Relaxed structures: In0.9375Ga0.0625As/AlAs0.25Sb0.75 on In0.875Al0.125As(110)

Each layer is strained to the substrate's lattice, and an alloy is one quasirandom cell.

A superlattice of the two layers (Al32As40Ga2In30Sb24), relaxed in r2SCAN:
128
Lattice="8.5334 0 0 0 12.068 0 0 0 34.2838" pbc="T T T"
As 6.396 4.428 1.023
As 2.138 10.458 0.973
As 2.136 4.418 1.073
In 0.007 5.956 1.103
In 4.258 5.973 1.081
As 6.396 10.462 1.103
In 0.005 11.982 1.1
In 4.262 11.992 1.135
In 6.4 2.933 3.204
In 2.133 8.952 3.155
As 4.274 1.398 3.301
As 8.527 1.393 3.274
In 2.134 2.925 3.262
As 0 7.436 3.263
As 4.268 7.436 3.255
In 6.401 8.955 3.273
As 2.133 10.441 5.341
As 6.401 4.428 5.372
As 2.133 4.466 5.413
In 4.285 5.977 5.438
In 8.515 5.978 5.442
In 4.284 11.938 5.443
In 8.517 11.943 5.432
As 6.402 10.367 5.517
In 2.133 2.936 7.549
In 6.401 2.921 7.527
In 2.132 8.967 7.527
As 0.005 1.404 7.567
As 4.262 1.407 7.566
As 4.364 7.533 7.569
As 8.436 7.534 7.569
Ga 6.401 8.957 7.561
As 6.401 10.379 9.599
As 2.133 4.446 9.7
As 6.4 4.418 9.686
In 4.283 5.966 9.699
In 8.517 5.966 9.694
As 2.132 10.451 9.703
In 4.284 11.946 9.699
In 8.515 11.951 9.712
In 6.4 2.923 11.844
In 6.401 8.969 11.837
As 4.282 1.371 11.869
As 8.517 1.366 11.899
In 2.132 2.906 11.854
As 4.273 7.441 11.872
As 8.526 7.439 11.865
In 2.131 8.949 11.863
As 6.395 4.418 14.003
As 2.136 4.459 13.994
In 8.519 5.967 14.036
As 2.135 10.442 14.031
In 4.28 11.943 14.041
In 4.279 5.982 14.056
As 6.397 10.354 14.092
In 8.519 11.937 14.085
In 6.399 2.89 16.142
Ga 6.409 8.921 16.128
As 0.039 1.41 16.233
As 4.222 1.409 16.177
In 2.129 3.007 16.17
As 4.328 7.513 16.222
As 8.473 7.515 16.183
In 2.126 9.032 16.25
Al 0.089 6.093 18.18
Al 4.169 6.062 18.216
Sb 6.416 10.623 18.167
Al 4.169 12.064 18.166
Al 0.089 0.084 18.29
As 2.11 4.642 18.274
Sb 6.416 4.609 18.334
As 2.111 10.702 18.355
As 0.065 1.56 20.32
Sb 4.232 1.571 20.299
Al 2.042 3.11 20.252
Sb 0.061 7.679 20.318
Sb 4.201 7.677 20.329
Al 6.397 9.129 20.338
Al 6.522 2.954 20.397
Al 2.131 9.337 20.432
Al 0.124 0.129 22.387
Al 4.138 0.047 22.471
Sb 2.119 4.573 22.482
Sb 6.418 4.586 22.501
Al 4.247 6.128 22.465
Al 0.022 6.155 22.474
As 2.109 10.696 22.524
Sb 6.416 10.701 22.475
Sb 0.051 1.572 24.638
Sb 4.212 1.576 24.641
Sb 0.057 7.664 24.642
Sb 4.21 7.663 24.641
Al 6.413 9.151 24.649
Al 2.116 9.336 24.65
Al 6.403 3.063 24.664
Al 2.126 3.196 24.75
Al 4.154 0.008 26.768
As 2.114 4.592 26.799
Sb 6.414 4.598 26.816
Al 4.144 6.044 26.775
Al 0.118 6.066 26.763
As 2.109 10.681 26.786
Sb 6.418 10.685 26.803
Al 0.107 0.096 26.85
Al 2.041 3.11 28.815
As 0.071 1.572 28.858
Sb 4.225 1.584 28.882
Al 6.521 2.959 28.914
Sb 0.063 7.663 28.879
Sb 4.2 7.663 28.871
Al 6.399 9.111 28.919
Al 2.131 9.324 28.895
Al 0.112 0.122 30.896
Al 4.15 0.028 31.021
Sb 6.422 4.576 31.038
Al 4.258 6.11 31
Al 0.01 6.151 31.039
As 2.107 10.69 30.998
Sb 2.114 4.573 31.051
Sb 6.421 10.69 31.058
Sb 0.014 1.572 33.126
Sb 4.251 7.683 33.13
Al 2.125 9.273 33.093
Sb 4.253 1.574 33.172
Al 6.403 3.105 33.248
Sb 0.015 7.685 33.177
Al 2.13 3.121 33.288
Al 6.405 9.205 33.284
